Relaxed point defects in HfGe2O6 (Pbcn)

Each is one defect in a periodic cell, named by the atoms that it adds and removes. Nearby atoms may have rearranged, and its site needn't be the most stable one. Unless it was free, the lattice is the bulk crystal's, which may come from another functional.

One interstitial O atom (Ge32Hf16O97, charge -2), loosely relaxed in r2SCAN:
145
Lattice="0 -10.4756 0 0 -5.2378 9.8947 -13.6885 0 0" pbc="T T T"
O -8.075 -10.104 0.123
O -12.438 -7.467 0.102
O -8.086 -4.859 0.112
O -12.461 -2.243 0.1
O -5.704 -8.325 0.333
O -1.134 -5.711 0.342
O -5.709 -3.104 0.336
O -1.128 -0.459 0.357
O -10.378 -8.518 0.758
O -10.116 -5.898 0.762
O -10.429 -3.29 0.765
O -10.134 -0.657 0.765
Ge -4.505 -9.617 0.884
Ge -2.334 -7.025 0.884
Ge -4.525 -4.392 0.911
Ge -2.326 -1.732 0.927
Hf -13.686 -4.134 1.229
Hf -6.839 -1.486 1.219
Hf -0.036 -9.319 1.25
Hf -6.84 -6.767 1.251
Ge -9.158 -9.617 1.603
Ge -11.337 -7.01 1.577
Ge -9.179 -4.38 1.576
Ge -11.358 -1.766 1.566
O -3.598 -11.147 1.697
O -3.251 -8.535 1.663
O -3.57 -5.915 1.703
O -3.286 -3.283 1.723
O -12.54 -10.939 2.113
O -12.512 -5.7 2.105
O -7.985 -3.102 2.129
O -7.935 -8.366 2.16
O -1.184 -7.518 2.248
O -5.707 -10.16 2.261
O -5.621 -4.885 2.357
O -1.228 -2.241 2.364
O -8.108 -10.906 2.577
O -12.401 -8.259 2.554
O -8.07 -5.626 2.592
O -12.459 -2.989 2.593
O -1.143 -10.048 2.835
O -5.672 -7.423 2.825
O -1.143 -4.777 2.801
O -5.719 -2.186 2.8
O -10.331 -7.227 3.198
O -10.411 -1.968 3.245
O -10.126 -9.83 3.254
O -10.114 -4.585 3.253
Ge -4.562 -11.347 3.352
Ge -4.492 -6.114 3.352
Ge -2.332 -3.489 3.356
Ge -2.261 -8.745 3.504
Hf -13.631 -11.61 3.69
Hf -13.67 -6.35 3.69
Hf -6.854 -3.749 3.705
Hf -6.745 -9.019 3.757
O -3.774 -9.779 3.957
Ge -9.17 -11.346 4.06
Ge -11.357 -8.713 4.068
O -3.184 -7.147 4.121
Ge -9.153 -6.123 4.058
Ge -11.347 -3.48 4.063
O -3.288 -12.428 4.164
O -3.574 -4.577 4.166
O -0.734 -8.052 4.496
O -7.98 -12.635 4.614
O -12.557 -9.986 4.625
O -7.944 -7.408 4.603
O -12.559 -4.733 4.609
O -5.664 -10.853 4.794
O -5.6 -5.635 4.812
O -1.253 -3.038 4.824
O -12.259 -7.326 4.967
O -12.443 -12.708 5.062
O -8.078 -10.101 5.061
O -8.054 -4.871 5.071
O -1.097 -11.029 5.271
O -5.635 -8.311 5.336
O -1.139 -5.705 5.31
O -5.705 -3.091 5.279
O -2.405 -8.92 5.544
O -10.124 -11.142 5.724
O -10.381 -8.521 5.723
O -10.081 -5.894 5.735
O -10.404 -3.275 5.725
Ge -2.342 -12.266 5.815
Ge -2.315 -7.023 5.837
Ge -4.522 -4.391 5.825
Ge -4.298 -9.499 5.897
Hf -0.211 -9.343 6.12
Hf -6.8 -11.944 6.175
Hf -6.847 -6.725 6.185
Hf -0.012 -4.123 6.183
Ge -11.382 -12.212 6.54
Ge -9.174 -9.625 6.527
Ge -11.348 -6.994 6.518
Ge -9.164 -4.37 6.533
O -3.293 -13.764 6.634
O -3.547 -11.13 6.638
O -3.571 -5.923 6.63
O -7.967 -13.57 7.082
O -12.594 -10.948 7.074
O -7.984 -8.339 7.076
O -12.553 -5.707 7.081
O -3.741 -8.383 7.245
O -1.238 -12.745 7.271
O -5.629 -10.151 7.283
O -1.262 -7.506 7.301
O -5.611 -4.879 7.275
O -12.456 -13.483 7.534
O -8.081 -10.867 7.54
O -12.482 -8.236 7.482
O -8.081 -5.614 7.549
O -5.695 -12.653 7.759
O -1.196 -10.023 7.791
O -5.849 -7.33 7.832
O -1.15 -4.795 7.761
O -10.408 -12.441 8.19
O -10.131 -9.825 8.189
O -10.419 -7.203 8.19
O -10.129 -4.585 8.195
Ge -2.339 -13.97 8.299
Ge -4.531 -11.337 8.32
Ge -4.511 -6.16 8.305
Ge -2.39 -8.737 8.391
Hf -6.827 -14.241 8.65
Hf -0.022 -11.605 8.642
Hf -6.841 -9.009 8.643
Hf -0.011 -6.363 8.65
Ge -11.367 -13.963 9.006
Ge -9.169 -11.35 9.004
Ge -11.389 -8.724 8.96
Ge -9.177 -6.106 9.01
O -3.574 -15.064 9.093
O -3.28 -12.452 9.097
O -3.279 -7.166 9.228
O -3.532 -9.912 9.251
O -12.569 -10.006 9.528
O -12.572 -15.234 9.556
O -7.978 -12.639 9.561
O -8.007 -7.401 9.567
O -1.211 -13.469 9.716
O -5.616 -5.606 9.742
O -5.643 -10.875 9.78
O -1.232 -8.231 9.789

One interstitial O atom (Ge32Hf16O97, charge -1, atomic moments summing to 0.9 μB), loosely relaxed in r2SCAN:
145
Lattice="0 -10.4756 0 0 -5.2378 9.8947 -13.6885 0 0" pbc="T T T"
O -8.073 -10.109 0.129
O -12.443 -7.476 0.112
O -8.084 -4.863 0.121
O -12.459 -2.245 0.113
O -5.707 -8.326 0.337
O -1.126 -5.7 0.33
O -5.714 -3.102 0.346
O -1.13 -0.462 0.329
O -10.389 -8.519 0.766
Ge -2.331 -6.993 0.848
O -10.115 -5.903 0.772
O -10.421 -3.288 0.771
O -10.122 -0.663 0.773
Ge -4.513 -9.62 0.877
Ge -4.521 -4.388 0.91
Ge -2.32 -1.742 0.908
Hf -0.011 -9.326 1.222
Hf -6.843 -6.749 1.243
Hf -13.677 -4.121 1.229
Hf -6.841 -1.489 1.228
Ge -9.166 -9.619 1.597
Ge -11.341 -7.01 1.581
Ge -9.177 -4.378 1.582
Ge -11.355 -1.765 1.575
O -3.578 -11.138 1.69
O -3.264 -8.524 1.659
O -3.57 -5.915 1.697
O -3.285 -3.28 1.721
O -12.537 -10.935 2.111
O -7.959 -8.343 2.144
O -12.521 -5.702 2.11
O -7.982 -3.091 2.13
O -1.195 -7.496 2.228
O -5.655 -10.128 2.306
O -5.613 -4.877 2.36
O -1.226 -2.243 2.355
O -8.085 -10.875 2.596
O -12.425 -8.245 2.572
O -8.07 -5.621 2.597
O -12.455 -2.989 2.596
O -1.143 -10.047 2.774
O -5.688 -7.415 2.82
O -1.132 -4.785 2.802
O -5.713 -2.164 2.811
O -10.369 -7.213 3.228
Ge -4.526 -11.339 3.345
O -10.122 -9.823 3.256
Ge -2.284 -8.716 3.338
O -10.112 -4.581 3.253
O -10.408 -1.964 3.25
Ge -4.494 -6.12 3.353
Ge -2.325 -3.493 3.353
Hf -13.651 -11.599 3.688
Hf -6.805 -9.004 3.729
Hf -13.671 -6.384 3.674
Hf -6.849 -3.75 3.707
O -3.643 -9.8 4.049
Ge -9.169 -11.343 4.063
Ge -11.365 -8.722 4.07
O -3.193 -7.175 4.119
Ge -9.161 -6.114 4.06
Ge -11.349 -3.481 4.061
O -3.284 -12.442 4.161
O -3.561 -4.591 4.168
O -0.872 -8.126 4.488
O -7.975 -12.632 4.611
O -12.561 -10 4.614
O -7.959 -7.403 4.604
O -12.549 -4.76 4.591
O -5.61 -10.852 4.817
O -5.598 -5.639 4.816
O -1.241 -3.025 4.817
O -12.355 -7.401 5.019
O -12.453 -12.718 5.066
O -8.071 -10.105 5.072
O -8.06 -4.869 5.073
O -1.126 -10.984 5.255
O -5.669 -8.325 5.309
O -1.105 -5.7 5.285
O -5.706 -3.095 5.283
O -10.125 -11.137 5.722
O -10.392 -8.52 5.725
O -10.098 -5.897 5.73
O -10.408 -3.276 5.726
Ge -2.334 -12.255 5.811
O -2.375 -8.828 5.79
Ge -2.278 -6.967 5.817
Ge -4.519 -4.394 5.821
Ge -4.448 -9.608 5.855
Hf -0.172 -9.327 6.133
Hf -6.821 -11.962 6.191
Hf -6.841 -6.733 6.189
Hf -13.672 -4.102 6.173
Ge -11.379 -12.21 6.533
Ge -9.175 -9.623 6.533
Ge -11.356 -6.997 6.522
Ge -9.169 -4.375 6.532
O -3.283 -13.773 6.626
O -3.558 -11.142 6.637
O -3.57 -5.946 6.624
O -7.969 -13.57 7.08
O -12.587 -10.935 7.062
O -7.98 -8.337 7.079
O -12.543 -5.694 7.071
O -3.744 -8.505 7.179
O -1.238 -12.722 7.268
O -5.666 -10.178 7.283
O -5.602 -4.883 7.281
O -1.281 -7.446 7.352
O -12.456 -13.469 7.539
O -8.094 -10.872 7.544
O -12.484 -8.227 7.509
O -8.075 -5.617 7.55
O -1.13 -4.773 7.74
O -5.698 -12.664 7.764
O -1.161 -10.013 7.803
O -5.791 -7.363 7.813
O -10.412 -12.435 8.193
O -10.129 -9.819 8.194
O -10.419 -7.199 8.194
O -10.119 -4.58 8.197
Ge -2.328 -13.969 8.285
Ge -4.534 -11.344 8.32
Ge -4.51 -6.135 8.311
Ge -2.363 -8.742 8.391
Hf -0.005 -11.605 8.64
Hf -13.683 -6.364 8.645
Hf -6.835 -14.243 8.654
Hf -6.847 -9.008 8.656
Ge -11.358 -13.955 9.002
Ge -9.174 -11.348 9.009
Ge -11.381 -8.722 8.976
Ge -9.173 -6.108 9.009
O -3.566 -15.067 9.094
O -3.285 -12.457 9.094
O -3.532 -9.907 9.237
O -3.299 -7.196 9.201
O -12.552 -15.241 9.544
O -12.555 -10.012 9.535
O -7.979 -12.641 9.555
O -7.995 -7.403 9.562
O -1.218 -13.468 9.714
O -5.643 -10.867 9.775
O -1.234 -8.24 9.801
O -5.616 -5.611 9.755

One interstitial Hf atom (Ge32Hf17O96, charge +4), loosely relaxed in r2SCAN:
145
Lattice="0 -10.4756 0 0 -5.2378 9.8947 -13.6885 0 0" pbc="T T T"
O -8.081 -10.13 0.149
O -12.446 -7.481 0.138
O -8.077 -4.854 0.1
O -12.472 -2.266 0.144
O -5.724 -3.068 0.226
O -1.12 -5.731 0.337
O -1.129 -0.462 0.336
O -5.7 -8.33 0.364
O -10.405 -8.507 0.771
O -10.099 -5.899 0.764
Ge -4.537 -4.321 0.833
O -10.434 -3.273 0.757
O -10.132 -0.666 0.788
Ge -4.492 -9.592 0.917
Ge -2.305 -7.013 0.873
Ge -2.325 -1.748 0.877
Hf -6.87 -6.736 1.244
Hf -13.672 -4.093 1.214
Hf -6.91 -1.474 1.169
Hf -0.002 -9.334 1.263
Ge -9.208 -4.369 1.541
Ge -9.209 -9.618 1.576
Ge -11.336 -6.993 1.567
O -3.572 -5.855 1.591
Ge -11.383 -1.75 1.593
O -3.568 -11.12 1.702
O -3.255 -8.501 1.723
O -3.326 -3.239 1.693
O -8.053 -3.025 2.046
O -12.568 -10.923 2.13
O -8.026 -8.295 2.089
O -12.49 -5.656 2.089
O -1.19 -7.476 2.343
O -5.655 -4.812 2.323
O -1.246 -2.213 2.339
O -5.597 -10.099 2.385
O -8.069 -10.814 2.61
O -12.459 -8.201 2.603
O -8.07 -5.559 2.592
O -12.47 -2.967 2.61
O -5.779 -2.188 2.732
O -1.135 -4.766 2.77
O -1.146 -9.973 2.876
O -5.716 -7.358 2.866
O -10.127 -9.795 3.25
O -10.432 -7.173 3.236
Ge -4.496 -5.98 3.167
O -10.086 -4.532 3.247
O -10.427 -1.933 3.244
Ge -4.569 -11.45 3.276
Ge -2.316 -3.468 3.317
Ge -2.28 -8.654 3.391
Hf -6.963 -9.034 3.622
Hf -13.578 -6.319 3.616
Hf -6.995 -3.7 3.627
Hf -0.005 -11.6 3.714
O -3.233 -7.042 3.979
Ge -9.213 -6.072 4.018
Ge -11.335 -3.438 4.043
Ge -9.205 -11.317 4.053
Ge -11.377 -8.71 4.064
O -3.63 -4.526 4.123
O -3.266 -12.395 4.153
O -3.654 -9.571 4.301
O -8.051 -7.405 4.536
O -8.042 -12.647 4.578
O -12.567 -10.002 4.606
O -12.463 -4.751 4.586
O -5.548 -11.06 4.836
O -1.186 -2.98 4.763
O -1.289 -8.096 4.953
O -5.475 -5.834 4.993
O -12.459 -12.713 5.102
O -8.078 -10.134 5.067
O -12.461 -7.453 5.061
O -8.045 -4.905 5.094
O -0.981 -5.489 5.165
O -5.812 -3.166 5.225
O -1.156 -10.935 5.303
O -5.97 -8.557 5.343
Hf -4.376 -7.534 5.539
O -10.133 -11.126 5.72
O -10.414 -8.509 5.708
O -10.072 -5.911 5.75
O -10.41 -3.258 5.725
Ge -2.239 -12.322 5.821
Ge -4.562 -4.291 5.797
Ge -4.423 -10.122 5.922
Ge -1.771 -6.653 6.113
Hf -6.921 -12.03 6.198
Hf -13.673 -9.394 6.215
Hf -7.165 -6.704 6.188
Hf -13.547 -4.024 6.169
Ge -9.215 -9.637 6.52
Ge -11.358 -6.999 6.526
Ge -9.209 -4.352 6.544
O -3.21 -13.862 6.589
Ge -11.346 -12.212 6.551
O -3.397 -6.05 6.615
O -3.481 -11.363 6.763
O -3.348 -8.74 6.75
O -7.994 -13.569 7.081
O -12.549 -10.942 7.085
O -8.042 -8.318 7.076
O -12.544 -5.694 7.063
O -1.178 -12.798 7.283
O -5.599 -10.23 7.319
O -5.467 -4.805 7.336
O -1.124 -7.564 7.449
O -8.071 -10.843 7.54
O -12.428 -8.243 7.534
O -5.589 -7.328 7.489
O -12.427 -13.454 7.581
O -8.067 -5.556 7.597
O -5.72 -12.693 7.749
O -1.143 -4.866 7.66
O -1.147 -10.057 7.778
O -10.388 -12.44 8.194
O -10.118 -9.831 8.188
O -10.423 -7.191 8.203
O -10.13 -4.579 8.206
Ge -2.284 -14.025 8.298
Ge -4.552 -11.462 8.42
Ge -2.333 -8.817 8.389
Ge -4.512 -6.078 8.373
Hf -6.892 -9.041 8.632
Hf -6.836 -14.24 8.672
Hf -13.674 -11.625 8.673
Hf -13.575 -6.327 8.736
Ge -11.339 -13.939 9.024
Ge -9.166 -11.35 8.999
Ge -11.355 -8.742 8.993
Ge -9.214 -6.097 9.022
O -3.516 -15.103 9.15
O -3.268 -12.523 9.14
O -3.589 -9.892 9.139
O -3.294 -7.238 9.111
O -7.962 -12.637 9.537
O -12.554 -10.018 9.532
O -7.968 -7.395 9.466
O -12.531 -15.234 9.569
O -1.201 -13.506 9.748
O -5.656 -10.869 9.789
O -1.273 -8.282 9.82
O -5.629 -5.609 9.768

One interstitial Hf atom (Ge32Hf17O96, charge +3, atomic moments summing to 0.9 μB), loosely relaxed in r2SCAN:
145
Lattice="0 -10.4756 0 0 -5.2378 9.8947 -13.6885 0 0" pbc="T T T"
O -12.447 -7.475 0.136
O -8.076 -4.848 0.11
O -12.469 -2.25 0.126
O -8.091 -10.118 0.15
O -5.713 -3.066 0.244
O -1.125 -5.718 0.341
O -1.134 -0.465 0.333
O -5.722 -8.309 0.359
O -10.41 -8.506 0.773
O -10.102 -5.889 0.768
Ge -4.528 -4.334 0.845
O -10.43 -3.268 0.76
O -10.13 -0.663 0.794
Ge -4.518 -9.576 0.922
Ge -2.31 -7.008 0.874
Ge -2.328 -1.758 0.878
Hf 0.001 -9.34 1.248
Hf -6.889 -6.715 1.221
Hf -13.687 -4.1 1.221
Hf -6.89 -1.472 1.198
Ge -9.204 -9.61 1.583
Ge -11.333 -6.993 1.568
O -3.579 -5.876 1.615
Ge -9.204 -4.36 1.555
Ge -11.382 -1.753 1.585
O -3.575 -11.138 1.681
O -3.258 -8.519 1.698
O -3.308 -3.269 1.698
O -12.556 -10.926 2.123
O -8.028 -8.294 2.1
O -12.491 -5.662 2.089
O -8.038 -3.026 2.061
O -1.215 -7.492 2.338
O -5.639 -4.811 2.34
O -1.243 -2.25 2.339
O -5.598 -10.086 2.381
O -8.064 -10.811 2.614
O -12.454 -8.203 2.604
O -8.069 -5.555 2.597
O -12.47 -2.972 2.602
O -5.748 -2.169 2.744
O -1.131 -10.025 2.819
O -5.775 -7.349 2.82
O -1.132 -4.793 2.788
O -10.416 -7.175 3.239
Ge -4.528 -6.039 3.188
O -10.089 -4.536 3.249
O -10.425 -1.936 3.245
Ge -4.508 -11.414 3.302
O -10.121 -9.798 3.251
Ge -2.306 -8.745 3.35
Ge -2.33 -3.511 3.344
Hf -6.928 -9.016 3.627
Hf -13.578 -6.352 3.611
Hf -6.954 -3.689 3.64
Hf 0.001 -11.619 3.692
O -3.372 -7.237 3.969
Ge -9.197 -6.073 4.026
Ge -11.344 -3.447 4.042
Ge -9.196 -11.317 4.054
Ge -11.368 -8.715 4.066
O -3.283 -12.495 4.16
O -3.547 -9.879 4.19
O -3.6 -4.626 4.173
O -8.034 -12.642 4.58
O -12.537 -10.025 4.598
O -8.006 -7.391 4.562
O -12.467 -4.76 4.585
O -5.593 -11.072 4.814
O -1.176 -8.227 4.802
O -1.202 -3.02 4.791
O -5.524 -5.82 4.987
O -12.462 -12.718 5.094
O -8.065 -10.113 5.071
O -12.44 -7.462 5.062
O -8.051 -4.886 5.1
O -0.935 -5.581 5.212
O -5.79 -3.157 5.238
O -1.136 -10.962 5.283
O -5.727 -8.585 5.261
O -10.122 -11.125 5.721
O -10.391 -8.503 5.707
O -10.068 -5.91 5.749
O -10.415 -3.256 5.72
Ge -2.268 -12.304 5.815
Ge -4.495 -10.028 5.839
Hf -4.3 -7.33 5.769
Ge -1.823 -6.853 5.941
Ge -4.56 -4.287 5.863
Hf -6.912 -12.013 6.199
Hf -13.652 -9.42 6.198
Hf -7.159 -6.652 6.217
Hf -13.575 -4.044 6.174
Ge -11.348 -12.218 6.541
Ge -9.196 -9.626 6.521
Ge -11.353 -6.997 6.53
Ge -9.22 -4.339 6.548
O -3.241 -13.785 6.627
O -3.537 -11.309 6.698
O -3.347 -8.781 6.74
O -3.504 -5.782 6.799
O -8.014 -13.549 7.081
O -12.54 -10.947 7.087
O -7.993 -8.316 7.06
O -12.526 -5.693 7.074
O -1.188 -12.762 7.281
O -5.622 -10.193 7.307
O -1.114 -7.578 7.393
O -5.602 -4.772 7.351
O -8.078 -10.833 7.546
O -12.414 -8.255 7.519
O -5.606 -7.298 7.534
O -12.434 -13.454 7.572
O -8.102 -5.549 7.603
O -1.115 -4.807 7.708
O -5.733 -12.662 7.757
O -1.14 -10.064 7.768
O -10.401 -12.429 8.193
O -10.115 -9.812 8.192
O -10.411 -7.192 8.202
O -10.14 -4.57 8.21
Ge -2.289 -13.992 8.299
Ge -4.541 -11.418 8.371
Ge -2.318 -8.81 8.372
Ge -4.512 -6.004 8.41
Hf -6.879 -9.033 8.648
Hf -6.869 -14.211 8.681
Hf -13.682 -11.623 8.67
Hf -13.617 -6.321 8.702
Ge -11.353 -13.938 9.021
Ge -9.186 -11.331 8.995
Ge -11.366 -8.729 8.994
Ge -9.217 -6.095 9.037
O -3.266 -12.48 9.127
O -3.581 -9.871 9.136
O -3.292 -7.218 9.106
O -3.544 -15.043 9.175
O -7.999 -12.624 9.538
O -12.559 -10.01 9.536
O -7.959 -7.384 9.478
O -12.534 -15.237 9.566
O -1.203 -13.484 9.75
O -5.648 -10.853 9.778
O -1.26 -8.269 9.8
O -5.642 -5.592 9.792

One interstitial Ge atom (Ge33Hf16O96, charge +4), loosely relaxed in r2SCAN:
145
Lattice="0 -10.4756 0 0 -5.2378 9.8947 -13.6885 0 0" pbc="T T T"
O -8.14 -4.82 0.027
O -8.086 -10.095 0.121
O -12.454 -7.479 0.092
O -12.477 -2.213 0.078
O -5.692 -8.3 0.346
O -1.158 -5.674 0.368
O -5.657 -3.03 0.387
O -1.207 -0.395 0.426
O -10.139 -5.873 0.699
O -10.419 -8.516 0.783
O -10.414 -3.258 0.769
O -10.145 -0.646 0.765
Ge -4.529 -9.606 0.889
Ge -2.356 -6.982 0.89
Ge -4.505 -4.367 0.91
Ge -2.37 -1.742 0.921
Hf -6.813 -6.742 1.237
Hf -0.016 -4.095 1.228
Hf -6.845 -1.46 1.244
Hf -0.048 -9.316 1.278
Ge -11.356 -6.957 1.527
Ge -9.161 -9.599 1.577
Ge -9.159 -4.371 1.551
Ge -11.375 -1.717 1.591
O -3.589 -11.123 1.713
O -3.274 -8.517 1.678
O -3.572 -5.886 1.698
O -3.264 -3.271 1.706
O -7.971 -8.319 2.135
O -12.548 -5.688 2.103
O -7.982 -3.082 2.11
O -12.562 -10.93 2.217
O -5.626 -10.096 2.342
O -1.234 -7.487 2.321
O -5.608 -4.855 2.347
O -1.232 -2.233 2.357
O -8.094 -10.85 2.585
O -12.473 -8.207 2.583
O -8.063 -5.613 2.554
O -12.466 -2.992 2.566
O -5.692 -7.392 2.818
O -1.126 -4.759 2.819
O -5.728 -2.14 2.83
O -1.101 -9.992 2.904
O -10.342 -7.193 3.165
O -10.117 -4.601 3.211
O -10.42 -1.974 3.236
O -10.143 -9.824 3.254
Ge -2.37 -8.702 3.329
Ge -4.528 -11.338 3.368
Ge -4.514 -6.086 3.356
Ge -2.34 -3.486 3.366
Hf -0.047 -11.668 3.699
Hf -6.804 -8.958 3.691
Hf -13.684 -6.338 3.687
Hf -6.848 -3.738 3.68
Ge -11.319 -8.606 3.941
Ge -9.169 -11.37 4.004
Ge -9.123 -6.102 4.031
Ge -11.366 -3.522 4.002
O -3.28 -12.435 4.168
O -3.564 -9.81 4.168
O -3.289 -7.19 4.161
O -3.554 -4.581 4.176
O -8.021 -12.641 4.616
O -7.971 -7.404 4.632
O -12.563 -4.768 4.615
O -5.609 -10.844 4.826
O -1.222 -8.134 4.752
O -5.596 -5.601 4.806
O -1.228 -2.97 4.813
O -12.44 -9.877 4.87
O -8.06 -10.146 5.031
O -12.288 -7.359 4.979
O -12.432 -12.754 5.052
O -8.045 -4.878 5.053
O -1.162 -10.94 5.301
O -5.691 -8.308 5.298
O -1.148 -5.684 5.285
O -5.705 -3.079 5.272
O -10.283 -8.629 5.727
O -10.071 -5.939 5.726
O -10.351 -3.382 5.668
Ge -2.372 -12.252 5.838
O -10.248 -11.203 5.773
Ge -4.517 -9.612 5.832
Ge -2.368 -6.936 5.814
Ge -4.517 -4.362 5.82
Hf -6.804 -12.025 6.165
Hf -0.408 -9.285 6.163
Hf -6.763 -6.689 6.179
Hf -0.064 -4.132 6.169
Ge -11.411 -9.916 6.46
Ge -8.828 -9.528 6.525
Ge -11.385 -6.875 6.526
Ge -9.107 -4.431 6.539
O -3.281 -13.746 6.64
Ge -11.311 -12.579 6.552
O -3.569 -11.126 6.649
O -3.192 -8.547 6.599
O -3.57 -5.876 6.647
O -7.969 -13.584 7.086
O -12.514 -11.156 7.106
O -7.856 -8.247 7.147
O -12.652 -5.796 7.131
O -1.217 -12.72 7.284
O -5.617 -10.089 7.296
O -12.36 -8.507 7.281
O -1.205 -7.507 7.275
O -5.618 -4.859 7.27
O -12.428 -13.663 7.536
O -8.094 -10.893 7.514
O -8.055 -5.643 7.553
O -5.698 -12.637 7.77
O -1.187 -10.019 7.829
O -5.641 -7.381 7.771
O -1.19 -4.771 7.783
O -10.25 -9.83 8.017
O -10.392 -12.521 8.203
O -10.457 -7.233 8.172
O -10.139 -4.646 8.188
Ge -2.359 -13.926 8.312
Ge -4.534 -11.326 8.306
Ge -4.511 -6.061 8.316
Ge -2.373 -8.682 8.356
Hf -6.825 -14.236 8.67
Hf -0.076 -11.634 8.736
Hf -6.732 -8.945 8.739
Hf -0.136 -6.288 8.742
Ge -9.145 -11.415 8.995
Ge -9.17 -6.115 9.011
O -3.581 -15.028 9.12
Ge -11.359 -14.04 9.054
O -3.275 -12.403 9.113
O -3.593 -9.788 9.129
Ge -11.356 -8.676 9.078
O -3.257 -7.151 9.117
O -12.572 -9.981 9.507
O -12.599 -15.262 9.618
O -7.956 -12.643 9.557
O -7.972 -7.385 9.565
O -1.221 -13.42 9.748
O -5.635 -10.805 9.765
O -1.233 -8.171 9.774
O -5.627 -5.583 9.758

One interstitial Ge atom (Ge33Hf16O96, charge +2), loosely relaxed in r2SCAN:
145
Lattice="0 -10.4756 0 0 -5.2378 9.8947 -13.6885 0 0" pbc="T T T"
O -8.056 -10.125 0.122
O -12.428 -7.449 0.104
O -12.453 -2.186 0.112
O -8.052 -4.902 0.16
O -1.159 -5.683 0.337
O -5.678 -3.07 0.342
O -1.155 -0.442 0.343
O -5.679 -8.314 0.359
O -10.397 -8.511 0.784
O -10.425 -3.267 0.801
O -10.129 -0.654 0.752
Ge -4.474 -9.608 0.853
Ge -2.322 -6.984 0.875
O -10.08 -5.931 0.889
Ge -4.487 -4.369 0.875
Ge -2.32 -1.755 0.882
Hf -0.039 -9.353 1.222
Hf -6.828 -1.482 1.211
Hf -6.798 -6.711 1.265
Hf -0.037 -4.095 1.254
Ge -9.152 -9.608 1.576
Ge -11.396 -6.969 1.591
Ge -9.159 -4.347 1.589
Ge -11.362 -1.73 1.59
O -3.553 -11.131 1.681
O -3.269 -8.509 1.678
O -3.561 -5.884 1.675
O -3.269 -3.266 1.686
O -12.555 -10.921 2.135
O -12.583 -5.684 2.126
O -7.967 -3.078 2.134
O -7.939 -8.341 2.193
O -5.593 -10.142 2.285
O -1.242 -7.481 2.335
O -5.605 -4.855 2.324
O -1.224 -2.238 2.333
O -8.098 -10.906 2.517
O -12.502 -8.216 2.553
O -8.06 -5.605 2.64
O -12.475 -2.976 2.593
O -1.149 -10.015 2.813
O -5.655 -7.368 2.818
O -1.171 -4.77 2.816
O -5.702 -2.151 2.806
O -10.129 -9.807 3.237
O -10.45 -7.158 3.234
O -10.143 -4.546 3.234
Ge -4.492 -11.358 3.347
Ge -2.338 -8.718 3.345
Ge -4.468 -6.052 3.34
O -10.429 -1.957 3.25
Ge -2.323 -3.455 3.352
Hf -6.628 -9.01 3.6
Hf -0.01 -11.596 3.695
Hf -0.044 -6.348 3.697
Hf -6.835 -3.732 3.703
Ge -9.155 -11.349 3.98
Ge -11.449 -8.711 3.954
Ge -9.24 -5.999 4.045
Ge -11.401 -3.488 4.048
O -3.6 -9.795 4.135
O -3.266 -12.422 4.166
O -3.277 -7.175 4.152
O -3.557 -4.547 4.155
O -7.968 -12.573 4.626
O -12.554 -10.011 4.593
O -12.567 -4.793 4.599
O -8.027 -7.329 4.688
O -5.609 -10.833 4.795
O -8.008 -10.006 4.848
O -1.275 -8.248 4.813
O -5.601 -5.549 4.768
O -1.243 -2.981 4.811
O -12.517 -12.766 5.068
O -12.614 -7.468 5.077
O -8.105 -4.801 5.053
O -1.133 -10.925 5.28
O -5.685 -8.281 5.279
O -1.168 -5.684 5.283
O -5.692 -3.054 5.29
O -10.534 -8.316 5.492
O -10.21 -11.309 5.669
Ge -8.754 -8.579 5.744
O -10.119 -5.892 5.748
O -10.46 -3.341 5.737
Ge -2.316 -12.205 5.831
Ge -4.517 -9.602 5.831
Ge -2.333 -6.999 5.818
Ge -4.47 -4.325 5.809
Hf -6.792 -11.994 6.214
Hf -0.014 -9.331 6.157
Hf -0.045 -4.121 6.159
Hf -6.604 -6.574 6.28
Ge -11.455 -12.38 6.537
Ge -11.455 -6.945 6.491
O -3.263 -13.721 6.638
O -3.578 -11.121 6.632
O -3.279 -8.51 6.638
O -3.562 -5.879 6.612
Ge -9.162 -4.37 6.553
Ge -9.604 -10.196 6.942
O -7.954 -13.57 7.099
O -12.505 -10.966 7.083
O -7.693 -8.115 7.087
O -12.584 -5.683 7.098
O -1.216 -12.698 7.281
O -5.659 -10.124 7.271
O -1.22 -7.48 7.273
O -5.585 -4.857 7.26
O -12.422 -8.264 7.513
O -12.49 -13.525 7.576
O -8.032 -5.592 7.554
O -8.12 -10.997 7.661
O -1.127 -10.006 7.746
O -5.682 -12.652 7.785
O -5.566 -7.372 7.797
O -1.157 -4.767 7.76
O -10.355 -7.288 8.137
O -10.371 -12.522 8.211
O -10.128 -4.63 8.203
Ge -2.304 -13.918 8.295
Ge -4.504 -11.335 8.302
Ge -2.309 -8.718 8.293
Ge -4.419 -6.067 8.32
O -10.285 -10.032 8.544
Hf -6.816 -14.254 8.679
Hf -13.687 -11.578 8.67
Hf -6.792 -8.983 8.708
Hf -0.042 -6.346 8.665
Ge -11.357 -13.993 9.033
Ge -9.174 -6.128 8.994
O -3.535 -15.03 9.098
O -3.267 -12.424 9.108
O -3.572 -9.799 9.092
Ge -11.416 -8.676 9.06
O -3.227 -7.184 9.116
Ge -9.165 -11.511 9.209
O -7.969 -7.421 9.545
O -12.571 -15.247 9.567
O -12.626 -9.964 9.566
O -7.94 -12.724 9.652
O -5.586 -5.586 9.734
O -1.213 -13.444 9.752
O -5.608 -10.834 9.754
O -1.211 -8.214 9.754
